Relaxed structures from a DFT study of the asymmetric 61.9° grain boundary (1 -5 5)/(-7 -1 1) (Σ17) in CsCl-type NiAl

They can include metastable forms and reference structures, such as a clean host or a free molecule. Learned potentials proposed many of the starting structures, and made any amorphous part.

A form of the boundary (160 Al and 160 Ni atoms), relaxed in r2SCAN:
320
Lattice="8.0999 0 0.0023 2.025 14.4613 0.0055 0.0156 4.1719 32.8481" pbc="T T T"
Ni 1.012 7.231 0
Al 3.036 8.668 0.19
Al 7.09 8.667 0.191
Ni 5.066 10.102 0.417
Ni 9.112 10.093 0.431
Al 3.039 11.511 0.608
Al 7.088 11.514 0.62
Ni 5.066 12.939 0.785
Ni 9.11 12.93 0.815
Al 3.039 14.303 1.013
Al 7.087 14.311 1.055
Ni 3.034 1.228 1.174
Ni 7.092 1.231 1.194
Al 1.015 2.671 1.38
Al 5.064 2.657 1.398
Ni 3.041 4.087 1.613
Ni 7.091 4.087 1.62
Al 1.016 5.531 1.792
Al 5.065 5.516 1.786
Ni 3.048 6.966 1.994
Ni 7.082 6.963 1.993
Al 5.066 8.382 2.153
Al 9.116 8.366 2.172
Ni 3.042 9.808 2.412
Ni 7.092 9.803 2.416
Al 9.115 11.246 2.611
Al 5.068 11.259 2.597
Ni 3.038 12.64 2.867
Ni 7.095 12.641 2.904
Al 5.07 14.017 3.087
Al 9.113 14.019 3.096
Ni 1.016 0.929 3.185
Ni 5.067 0.939 3.293
Al 3.041 2.331 3.334
Al 7.093 2.334 3.342
Ni 1.019 3.822 3.57
Ni 5.067 3.791 3.579
Al 3.042 5.297 3.772
Al 7.095 5.299 3.774
Ni 1.02 6.726 4.038
Ni 5.068 6.733 3.966
Al 3.036 8.146 4.221
Al 7.1 8.142 4.22
Ni 5.067 9.53 4.273
Ni 9.119 9.518 4.295
Al 7.092 10.848 4.634
Al 3.045 10.863 4.624
Ni 5.08 12.28 4.906
Ni 9.111 12.283 4.908
Al 3.046 13.74 5.124
Al 7.096 13.755 5.202
Ni 3.024 3.503 5.328
Ni 7.115 3.505 5.333
Ni 3.059 0.74 5.356
Ni 7.083 0.744 5.362
Al 1.021 2.131 5.358
Al 5.07 2.185 5.485
Al 5.069 4.942 5.737
Al 1.021 4.971 5.809
Ni 3.073 6.526 5.941
Ni 7.069 6.529 5.945
Al 5.069 7.915 6.134
Al 1.022 7.834 6.234
Al 9.131 10.513 6.639
Al 5.063 10.517 6.664
Ni 3.046 11.846 6.736
Ni 7.095 11.803 6.753
Al 5.086 13.391 7.126
Al 9.109 13.391 7.127
Ni 3.049 15.053 7.234
Ni 3.014 9.049 7.285
Ni 7.133 9.058 7.269
Ni 3.113 4.617 7.389
Ni 7.029 4.62 7.391
Ni 7.099 15.248 7.414
Al 2.906 2.215 7.457
Al 7.241 2.217 7.459
Ni 5.072 6.168 7.729
Al 5.072 3.717 8.432
Al 1.022 4.66 8.431
Al 2.901 6.804 8.47
Al 7.242 6.81 8.471
Ni 3.05 13.127 8.707
Ni 7.1 13.177 8.683
Al 5.075 8.638 8.851
Al 9.12 8.793 8.897
Ni 4.993 14.885 9.001
Ni 9.203 14.888 9.001
Al 3.071 10.744 9.122
Al 7.078 10.764 9.12
Ni 1.023 2.37 9.246
Ni 3.067 4.531 9.778
Ni 7.078 4.534 9.781
Al 5.083 12.63 9.847
Al 9.116 12.637 9.843
Ni 5.072 6.439 10.101
Ni 1.02 6.501 10.063
Al 7.099 14.912 10.187
Ni 3.037 8.501 10.29
Ni 7.11 8.514 10.294
Al 3.048 14.724 10.371
Al 3.072 2.257 10.607
Al 7.074 2.261 10.606
Ni 5.076 10.371 10.73
Ni 9.121 10.419 10.769
Al 1.023 4.189 11.075
Al 5.072 4.191 11.105
Ni 3.049 12.353 11.203
Ni 7.103 12.41 11.2
Al 3.047 6.248 11.435
Al 7.098 6.253 11.434
Ni 5.115 14.432 11.647
Ni 9.084 14.446 11.652
Al 1.024 8.204 11.789
Al 5.072 8.182 11.764
Ni 5.074 1.944 12.102
Ni 1.023 1.963 12.073
Al 7.094 10.159 12.147
Al 3.053 10.135 12.153
Ni 3.052 3.939 12.428
Ni 7.093 3.945 12.43
Al 5.078 12.122 12.586
Al 9.123 12.138 12.597
Ni 1.022 5.955 12.815
Ni 5.073 5.958 12.821
Al 3.051 14.12 13.019
Al 7.099 14.121 13.021
Ni 3.052 7.917 13.214
Ni 7.094 7.928 13.209
Al 5.07 16.136 13.444
Al 9.128 16.141 13.446
Ni 5.076 9.866 13.568
Ni 9.121 9.877 13.572
Al 1.025 3.679 13.848
Al 5.072 3.677 13.859
Ni 3.053 11.85 13.956
Ni 7.097 11.853 13.969
Al 3.046 5.651 14.237
Al 7.1 5.657 14.236
Ni 5.075 13.85 14.382
Ni 9.125 13.858 14.386
Al 1.023 7.632 14.628
Al 5.074 7.632 14.631
Ni 3.049 15.844 14.812
Ni 7.1 15.848 14.816
Al 3.049 9.604 15.007
Al 7.1 9.605 15.01
Ni 3.048 3.38 15.238
Ni 7.101 3.388 15.229
Al 5.074 11.576 15.39
Al 9.127 11.58 15.392
Ni 1.023 5.378 15.64
Ni 5.075 5.381 15.64
Al 3.05 13.561 15.799
Al 7.1 13.563 15.802
Ni 3.048 7.345 16.046
Ni 7.098 7.347 16.048
Al 5.073 15.551 16.217
Al 9.127 15.555 16.22
Ni 1.025 9.322 16.423
Ni 5.075 9.322 16.423
Al 1.023 3.089 16.627
Al 5.077 3.094 16.63
Ni 3.051 11.298 16.799
Ni 7.102 11.3 16.801
Al 3.049 5.081 17.045
Al 7.099 5.083 17.048
Ni 5.075 13.264 17.207
Ni 9.127 13.266 17.207
Al 1.023 7.065 17.455
Al 5.076 7.068 17.456
Ni 3.049 15.257 17.617
Ni 7.101 15.265 17.608
Al 3.05 9.039 17.837
Al 7.101 9.041 17.84
Ni 3.05 2.797 18.031
Ni 7.101 2.8 18.035
Al 5.076 11.012 18.216
Al 9.127 11.013 18.219
Ni 1.025 4.786 18.461
Ni 5.075 4.795 18.465
Al 3.049 12.988 18.611
Al 7.103 12.994 18.61
Ni 3.052 6.792 18.878
Ni 7.097 6.794 18.891
Al 5.078 14.967 18.987
Al 9.124 14.966 18.999
Ni 1.029 8.768 19.275
Ni 5.073 8.778 19.278
Al 1.021 2.503 19.401
Al 5.08 2.508 19.403
Ni 3.055 10.717 19.638
Ni 7.098 10.728 19.633
Al 3.051 4.524 19.826
Al 7.099 4.525 19.828
Ni 5.076 12.687 20.026
Ni 9.127 12.689 20.032
Al 1.027 6.507 20.25
Al 5.072 6.522 20.261
Ni 3.056 14.7 20.417
Ni 7.097 14.705 20.419
Al 3.056 8.485 20.7
Al 7.096 8.509 20.693
Ni 5.076 16.701 20.744
Ni 9.127 16.681 20.773
Al 9.126 10.441 21.058
Al 5.077 10.462 21.083
Ni 1.066 4.198 21.194
Ni 5.034 4.213 21.199
Al 3.052 12.391 21.412
Al 7.103 12.396 21.412
Ni 3.047 6.234 21.646
Ni 7.101 6.292 21.643
Al 5.077 14.453 21.741
Al 9.127 14.456 21.772
Ni 1.029 8.225 22.078
Ni 5.074 8.274 22.117
Al 3.075 16.384 22.24
Al 7.078 16.387 22.24
Al 7.102 3.92 22.476
Ni 3.04 10.131 22.552
Ni 7.113 10.143 22.557
Al 3.051 3.732 22.66
Ni 5.078 12.206 22.746
Ni 9.129 12.143 22.784
Al 1.033 6.008 23.004
Al 5.067 6.015 23
Ni 3.072 14.11 23.065
Ni 7.083 14.114 23.069
Ni 9.127 16.274 23.601
Al 3.072 7.881 23.726
Al 7.079 7.901 23.725
Ni 0.947 3.757 23.846
Ni 5.157 3.76 23.846
Al 1.029 9.851 23.949
Al 5.075 10.006 23.996
Ni 7.1 5.518 24.139
Ni 3.05 5.468 24.164
Al 2.908 11.834 24.376
Al 7.249 11.84 24.377
Al 9.128 13.984 24.416
Al 5.078 14.927 24.415
Ni 5.078 12.476 25.118
Ni 3.051 3.396 25.432
Al 2.909 16.427 25.387
Al 7.244 16.429 25.39
Ni 3.12 14.025 25.455
Ni 7.036 14.027 25.458
Ni 7.101 3.592 25.612
Ni 3.016 9.586 25.578
Ni 7.136 9.595 25.561
Al 1.04 5.253 25.719
Al 5.064 5.254 25.72
Ni 3.054 6.841 26.093
Ni 7.104 6.799 26.111
Al 1.019 8.131 26.207
Al 5.087 8.128 26.183
Al 9.127 10.811 26.613
Al 5.08 10.73 26.713
Ni 3.081 12.115 26.902
Ni 7.077 12.119 26.905
Al 9.129 13.674 27.038
Al 5.08 13.702 27.11
Al 5.08 16.459 27.361
Ni 3.035 15.139 27.514
Ni 7.126 15.142 27.518
Al 9.129 16.513 27.489
Ni 3.066 17.9 27.484
Ni 7.091 17.904 27.491
Al 3.054 4.889 27.644
Al 7.104 4.904 27.723
Ni 1.039 6.362 27.939
Ni 5.07 6.364 27.941
Al 3.058 7.796 28.212
Al 7.104 7.782 28.223
Ni 1.031 9.126 28.552
Ni 5.083 9.115 28.574
Al 3.049 10.503 28.627
Al 7.113 10.499 28.626
Ni 9.13 11.918 28.808
Ni 5.082 11.912 28.881
Al 3.055 13.346 29.072
Al 7.108 13.347 29.075
Ni 9.131 14.822 29.277
Ni 5.083 14.854 29.267
Al 3.056 16.31 29.505
Al 7.109 16.313 29.512
Ni 5.083 17.706 29.554
Ni 9.133 17.716 29.662
Al 1.037 4.625 29.751
Al 5.079 4.627 29.76
Ni 3.054 6.003 29.943
Ni 7.111 6.005 29.979
Al 1.034 7.399 30.236
Al 5.081 7.386 30.25
Ni 3.057 8.841 30.431
Ni 7.108 8.836 30.435
Al 1.034 10.279 30.675
Al 5.084 10.262 30.694
Ni 3.068 11.682 30.853
Ni 7.102 11.679 30.853
Al 5.085 13.129 31.061
Al 9.134 13.113 31.055
Ni 3.059 14.557 31.227
Ni 7.109 14.558 31.233
Al 5.086 15.987 31.449
Al 9.134 15.974 31.466
Ni 3.057 17.413 31.653
Ni 7.116 17.416 31.672
Al 3.062 4.334 31.792
Al 7.111 4.341 31.834
Ni 1.04 5.715 32.032
Ni 5.084 5.706 32.062
Al 3.062 7.131 32.226
Al 7.11 7.134 32.238
Ni 5.083 8.543 32.429
Ni 1.038 8.551 32.415
Al 3.059 9.978 32.655
Al 7.114 9.976 32.656
Ni 5.078 11.403 32.848

A form of the boundary (160 Al and 160 Ni atoms), relaxed in r2SCAN:
320
Lattice="8.0999 0 0.0022 2.025 14.4613 0.0001 0.0153 4.1837 32.8471" pbc="T T T"
Ni 1.012 7.231 0
Ni 5.062 7.231 0
Al 3.036 8.669 0.19
Al 7.09 8.667 0.191
Ni 5.066 10.102 0.417
Ni 9.112 10.094 0.432
Al 3.039 11.511 0.609
Al 7.088 11.514 0.62
Ni 5.066 12.939 0.785
Ni 9.11 12.93 0.815
Al 3.039 14.303 1.013
Al 7.088 14.311 1.055
Ni 3.034 1.228 1.175
Ni 7.092 1.231 1.194
Al 1.015 2.67 1.381
Al 5.064 2.657 1.398
Ni 3.041 4.086 1.614
Ni 7.091 4.087 1.62
Al 1.016 5.531 1.792
Al 5.065 5.516 1.786
Ni 3.048 6.966 1.994
Ni 7.082 6.963 1.993
Al 5.066 8.382 2.153
Al 9.116 8.366 2.172
Ni 3.042 9.808 2.412
Ni 7.092 9.804 2.416
Al 9.115 11.246 2.611
Al 5.068 11.259 2.596
Ni 3.038 12.64 2.868
Ni 7.095 12.642 2.904
Al 5.07 14.018 3.087
Al 9.113 14.02 3.096
Ni 1.016 0.929 3.185
Ni 5.067 0.939 3.293
Al 3.041 2.332 3.335
Al 7.093 2.334 3.342
Ni 1.018 3.822 3.57
Ni 5.067 3.791 3.579
Al 3.041 5.297 3.772
Al 7.095 5.298 3.774
Ni 1.02 6.726 4.038
Ni 5.068 6.732 3.965
Al 3.036 8.146 4.22
Al 7.1 8.142 4.219
Ni 5.066 9.53 4.272
Ni 9.119 9.519 4.295
Al 7.092 10.848 4.634
Al 3.045 10.863 4.624
Ni 5.08 12.281 4.906
Ni 9.111 12.283 4.908
Al 3.045 13.741 5.125
Al 7.096 13.755 5.203
Ni 3.024 3.503 5.329
Ni 7.115 3.506 5.334
Ni 3.058 0.74 5.357
Ni 7.084 0.745 5.363
Al 1.021 2.132 5.359
Al 5.069 2.185 5.485
Al 5.069 4.942 5.737
Al 1.021 4.971 5.809
Ni 3.073 6.526 5.941
Ni 7.069 6.529 5.944
Al 5.069 7.916 6.132
Al 1.022 7.834 6.233
Al 9.131 10.513 6.639
Al 5.062 10.517 6.663
Ni 3.046 11.846 6.736
Ni 7.095 11.803 6.753
Al 5.086 13.391 7.126
Al 9.109 13.391 7.127
Ni 3.049 15.053 7.235
Ni 3.014 9.049 7.284
Ni 7.133 9.058 7.267
Ni 3.113 4.618 7.389
Ni 7.029 4.62 7.392
Ni 7.098 15.25 7.416
Al 2.906 2.216 7.458
Al 7.239 2.218 7.461
Ni 5.072 6.172 7.727
Al 5.071 3.725 8.435
Al 1.021 4.661 8.431
Al 2.901 6.805 8.47
Al 7.242 6.81 8.471
Ni 3.05 13.127 8.707
Ni 7.099 13.177 8.683
Al 5.075 8.638 8.851
Al 9.12 8.793 8.897
Ni 4.992 14.884 9.001
Ni 9.203 14.887 9.001
Al 3.071 10.743 9.122
Al 7.078 10.763 9.12
Ni 1.023 2.371 9.247
Ni 3.066 4.53 9.779
Ni 7.079 4.534 9.782
Al 5.083 12.63 9.847
Al 9.116 12.637 9.843
Ni 5.071 6.436 10.099
Ni 1.02 6.502 10.063
Al 7.098 14.913 10.186
Ni 3.037 8.501 10.29
Ni 7.11 8.514 10.295
Al 3.048 14.724 10.371
Al 3.072 2.257 10.607
Al 7.074 2.261 10.607
Ni 5.076 10.37 10.729
Ni 9.12 10.419 10.768
Al 1.023 4.189 11.075
Al 5.072 4.191 11.107
Ni 3.049 12.353 11.204
Ni 7.103 12.411 11.201
Al 3.047 6.248 11.435
Al 7.097 6.253 11.435
Ni 5.115 14.431 11.647
Ni 9.083 14.446 11.652
Al 1.023 8.204 11.789
Al 5.072 8.182 11.763
Ni 5.074 1.943 12.103
Ni 1.023 1.963 12.074
Al 7.093 10.159 12.146
Al 3.053 10.135 12.153
Ni 3.052 3.939 12.428
Ni 7.093 3.945 12.431
Al 5.078 12.122 12.586
Al 9.122 12.138 12.597
Ni 1.022 5.955 12.815
Ni 5.073 5.958 12.821
Al 3.05 14.12 13.019
Al 7.098 14.12 13.021
Ni 3.052 7.917 13.214
Ni 7.094 7.928 13.209
Al 5.069 16.136 13.444
Al 9.128 16.141 13.446
Ni 5.076 9.866 13.568
Ni 9.121 9.877 13.572
Al 1.025 3.679 13.849
Al 5.072 3.677 13.86
Ni 3.053 11.85 13.956
Ni 7.097 11.852 13.968
Al 3.046 5.651 14.237
Al 7.1 5.657 14.236
Ni 5.075 13.85 14.382
Ni 9.125 13.858 14.386
Al 1.023 7.632 14.628
Al 5.074 7.632 14.631
Ni 3.049 15.844 14.812
Ni 7.099 15.847 14.816
Al 3.049 9.604 15.007
Al 7.1 9.605 15.01
Ni 3.048 3.38 15.239
Ni 7.101 3.387 15.23
Al 5.074 11.576 15.39
Al 9.127 11.579 15.392
Ni 1.022 5.378 15.64
Ni 5.075 5.381 15.64
Al 3.05 13.561 15.799
Al 7.1 13.563 15.802
Ni 3.047 7.345 16.046
Ni 7.098 7.347 16.048
Al 5.073 15.55 16.217
Al 9.127 15.555 16.22
Ni 1.025 9.322 16.424
Ni 5.075 9.322 16.424
Al 1.023 3.089 16.627
Al 5.076 3.094 16.63
Ni 3.051 11.297 16.799
Ni 7.102 11.299 16.801
Al 3.049 5.081 17.045
Al 7.099 5.083 17.048
Ni 5.075 13.263 17.207
Ni 9.127 13.266 17.207
Al 1.023 7.065 17.455
Al 5.075 7.068 17.457
Ni 3.049 15.257 17.618
Ni 7.101 15.264 17.609
Al 3.05 9.039 17.837
Al 7.101 9.04 17.84
Ni 3.05 2.797 18.031
Ni 7.1 2.8 18.035
Al 5.076 11.012 18.216
Al 9.126 11.012 18.219
Ni 1.024 4.786 18.461
Ni 5.075 4.794 18.465
Al 3.049 12.987 18.611
Al 7.103 12.993 18.61
Ni 3.052 6.792 18.879
Ni 7.096 6.794 18.892
Al 5.078 14.967 18.987
Al 9.124 14.965 18.999
Ni 1.029 8.767 19.275
Ni 5.073 8.778 19.279
Al 1.021 2.503 19.401
Al 5.08 2.508 19.403
Ni 3.055 10.716 19.639
Ni 7.098 10.727 19.634
Al 3.051 4.524 19.826
Al 7.099 4.524 19.828
Ni 5.076 12.686 20.026
Ni 9.127 12.689 20.032
Al 1.027 6.506 20.251
Al 5.072 6.522 20.262
Ni 3.056 14.699 20.416
Ni 7.098 14.705 20.419
Al 3.056 8.485 20.701
Al 7.096 8.509 20.694
Ni 5.076 16.701 20.745
Ni 9.127 16.681 20.774
Al 9.126 10.44 21.058
Al 5.077 10.462 21.084
Ni 1.066 4.198 21.195
Ni 5.034 4.213 21.2
Al 3.052 12.391 21.413
Al 7.102 12.396 21.412
Ni 3.047 6.233 21.647
Ni 7.101 6.291 21.644
Al 5.077 14.453 21.74
Al 9.126 14.455 21.772
Ni 1.029 8.225 22.079
Ni 5.073 8.274 22.118
Al 3.075 16.383 22.241
Al 7.078 16.387 22.24
Al 7.101 3.92 22.476
Ni 3.04 10.13 22.552
Ni 7.113 10.143 22.557
Al 3.051 3.732 22.661
Ni 5.078 12.208 22.748
Ni 9.129 12.142 22.784
Al 1.033 6.007 23.004
Al 5.066 6.014 23
Ni 3.071 14.11 23.065
Ni 7.084 14.114 23.068
Ni 9.127 16.273 23.601
Al 3.072 7.881 23.727
Al 7.079 7.901 23.725
Ni 0.946 3.757 23.847
Ni 5.158 3.76 23.846
Al 1.029 9.851 23.95
Al 5.075 10.006 23.996
Ni 7.1 5.517 24.14
Ni 3.05 5.467 24.165
Al 2.908 11.834 24.376
Al 7.248 11.839 24.377
Al 9.128 13.983 24.416
Al 5.078 14.919 24.413
Ni 5.078 12.472 25.12
Ni 3.051 3.394 25.431
Al 2.91 16.426 25.387
Al 7.243 16.428 25.389
Ni 3.12 14.024 25.456
Ni 7.036 14.026 25.458
Ni 7.1 3.591 25.612
Ni 3.016 9.586 25.58
Ni 7.135 9.595 25.563
Al 1.04 5.253 25.72
Al 5.063 5.253 25.721
Ni 3.054 6.841 26.094
Ni 7.103 6.798 26.111
Al 1.019 8.131 26.208
Al 5.087 8.127 26.184
Al 9.127 10.81 26.614
Al 5.08 10.728 26.716
Ni 3.081 12.115 26.903
Ni 7.076 12.118 26.906
Al 9.128 13.673 27.038
Al 5.08 13.702 27.111
Al 5.08 16.459 27.362
Ni 3.035 15.138 27.514
Ni 7.125 15.141 27.518
Al 9.129 16.512 27.488
Ni 3.066 17.9 27.484
Ni 7.091 17.904 27.49
Al 3.054 4.889 27.644
Al 7.104 4.903 27.723
Ni 1.039 6.361 27.939
Ni 5.07 6.363 27.941
Al 3.057 7.796 28.213
Al 7.104 7.781 28.223
Ni 1.031 9.126 28.552
Ni 5.083 9.114 28.576
Al 3.049 10.502 28.628
Al 7.113 10.498 28.627
Ni 9.129 11.918 28.809
Ni 5.081 11.912 28.882
Al 3.054 13.346 29.073
Al 7.108 13.347 29.075
Ni 9.131 14.822 29.277
Ni 5.083 14.853 29.268
Al 3.056 16.31 29.505
Al 7.109 16.312 29.513
Ni 5.082 17.705 29.555
Ni 9.133 17.715 29.662
Al 1.036 4.624 29.751
Al 5.079 4.626 29.76
Ni 3.054 6.002 29.943
Ni 7.111 6.004 29.979
Al 1.034 7.398 30.236
Al 5.081 7.385 30.251
Ni 3.057 8.84 30.431
Ni 7.108 8.836 30.436
Al 1.033 10.278 30.676
Al 5.084 10.262 30.695
Ni 3.067 11.681 30.854
Ni 7.102 11.678 30.853
Al 5.084 13.128 31.062
Al 9.133 13.113 31.055
Ni 3.059 14.557 31.227
Ni 7.108 14.558 31.234
Al 5.086 15.987 31.449
Al 9.134 15.974 31.467
Ni 3.057 17.413 31.654
Ni 7.116 17.416 31.673
Al 3.062 4.333 31.792
Al 7.11 4.341 31.834
Ni 1.039 5.714 32.032
Ni 5.084 5.705 32.062
Al 3.061 7.13 32.227
Al 7.11 7.133 32.239
Ni 5.083 8.542 32.43
Ni 1.037 8.55 32.415
Al 3.059 9.977 32.656
Al 7.113 9.975 32.657
